Relaxed crystal structures

CuFe2Cl6 (Cc), relaxed in r2SCAN+U+rVV10:
{"group": "Cc", "cell": {"a": 12.822, "b": 11.415, "c": 6.241, "beta": 109.68}, "sites": [["Cu", "4a", 0, 0.166, 0], ["Fe", "4a", 0.1974, 0.4103, 0.0454], ["Fe", "4a", 0.3021, 0.0965, 0.4359], ["Cl", "4a", 0.1136, 0.096, 0.335], ["Cl", "4a", 0.1239, 0.2419, 0.8551], ["Cl", "4a", 0.125, 0.4225, 0.3425], ["Cl", "4a", 0.368, 0.0764, 0.1352], ["Cl", "4a", 0.3706, 0.2615, 0.6417], ["Cl", "4a", 0.3859, 0.4065, 0.1594]]}

Fe2Ge2O3Cl8 (P-3), relaxed in r2SCAN+U+rVV10:
{"group": "P-3", "cell": {"a": 6.178, "c": 12.438}, "sites": [["Fe", "2d", "1/3", "2/3", -0.0048], ["O", "3e", 0.5, 0, 0], ["Ge", "2d", "1/3", "2/3", 0.3246], ["Cl", "2d", "1/3", "2/3", 0.4942], ["Cl", "6g", 0.3233, 0.34, 0.2661]]}

FeOCl (Pca21), relaxed in r2SCAN+U+rVV10:
{"group": "Pca2_1", "cell": {"a": 5.72, "b": 8.113, "c": 5.182}, "sites": [["Fe", "4a", 0.9124, 0.1079, 0], ["O", "4a", 0.8821, 0.0479, 0.3539], ["Cl", "4a", 1.0097, 0.3476, 0.8626]]}

ZnFeOCl3 (P21/c), relaxed in r2SCAN+U+rVV10:
{"group": "P2_1/c", "cell": {"a": 16.022, "b": 5.707, "c": 5.96, "beta": 80.74}, "sites": [["Fe", "4e", 0.0487, 0.8405, 0.1253], ["O", "4e", 1.009, 0.1558, 0.146], ["Cl", "4e", 0.1446, -0.0862, 0.3978], ["Cl", "4e", 0.2843, 0.4646, 0.3431], ["Zn", "4e", 0.3603, 0.2502, 0.5602], ["Cl", "4e", 0.4325, 0.0226, 0.2792]]}

ZnFeOCl3 (P21), relaxed in r2SCAN+U+rVV10:
{"group": "P2_1", "cell": {"a": 5.909, "b": 5.152, "c": 18.003, "beta": 90.11}, "sites": [["Fe", "2a", 0.9091, -0.0017, 0.0464], ["Fe", "2a", 0.5916, 0.5, 0.0471], ["O", "2a", 0.8793, 0.3552, 0.0206], ["O", "2a", 0.6206, 0.8559, 0.0198], ["Cl", "2a", 0.0004, 0.864, 0.1552], ["Cl", "2a", 0.4956, 0.3769, 0.1563], ["Cl", "2a", 0.4982, 0.8921, 0.2946], ["Cl", "2a", -0.0005, 0.3681, 0.2944], ["Zn", "2a", 0.2492, 0.1303, 0.3631], ["Zn", "2a", 0.7492, 0.1304, 0.3624], ["Cl", "2a", 0.5002, 0.3686, 0.4308], ["Cl", "2a", -0.001, 0.8923, 0.4308]]}
